Triclinic BeCu2SnSe3S from first principles

BeCu2SnSe3S was derived from BeCu2SnSe4 (I-4; itself a constructed crystal) by replacing 25% of the Se by S in an ordered pattern.

How was it computed?
Structure relaxed by HSE06 in our DFT code. Also run on that structure: G0W0@r2SCAN (VASP). Relaxed separately: r2SCAN (our DFT code).

Computing times, on virtual CPUs of a shared AMD EPYC server
Method | k-points | One run
HSE06 (our DFT code) | 3×3×3 | 1.7 min on 1 CPU
r2SCAN (our DFT code) | 6×6×6 | 4.3 min on 1 CPU
DD-RSH-CAM (our DFT code) | 3×3×3 | 1.8 min on 1 CPU
G0W0@r2SCAN (VASP) | 3×3×3 | not given
One run is the wall time to compute the 8-atom cell from scratch, at fixed geometry with those k-points, plus any analysis of its bands, orbitals and charges, which differs between methods. One run of DD-RSH-CAM (our DFT code) leaves out the run for its permittivity. Semilocal runs correct the energies, forces and stresses of HSE06 (our DFT code) for a coarse k-mesh, and a single run's time leaves them out.

The G0W0@r2SCAN gap is rough, as its basis and k-mesh aren't fully converged. The formation energy's elemental references include the S8 molecule. The HSE06 k-mesh is coarse, which can put its gap about 0.05 eV off.

What does the calculation predict?
Property | HSE06 | G0W0@r2SCAN | r2SCAN
Band gap (eV) | 1.41 | 0.96 | 0.56
Formation energy (eV/atom) | −0.558 | n/a | −0.521
Volume per atom (Å³) | 20.91 | n/a | 20.71
Harmonic-mean electron mass (m_e) | n/a | n/a | 0.125
Harmonic-mean hole mass (m_e) | n/a | n/a | 0.36

In HSE06 the gap is direct.

What is known of its stability?
At 0 K, HSE06 finds no imaginary vibration at the zone centre. Its HSE06 energy of mixing from BeCu2SnSe4 and BeCu2SnS4 in the I-4 structure is +4 meV/atom.

Where are the atoms?
The crystal is triclinic (P1). Its primitive cell in POSCAR format:
BeCu2SnSe3S
1.0
-2.7766 2.7454 5.4118
2.7877 -2.7914 5.4405
2.7781 2.7929 -5.435
Be Cu S Se Sn
1 2 1 3 1
Direct
0.4879 0.5082 0.0034
0.0105 0.9844 0.0054
0.2455 0.746 0.4763
0.159 0.6249 0.0121
0.3666 0.3934 0.5324
0.6136 0.1464 0.9851
0.8607 0.8404 0.4747
0.7563 0.2563 0.5106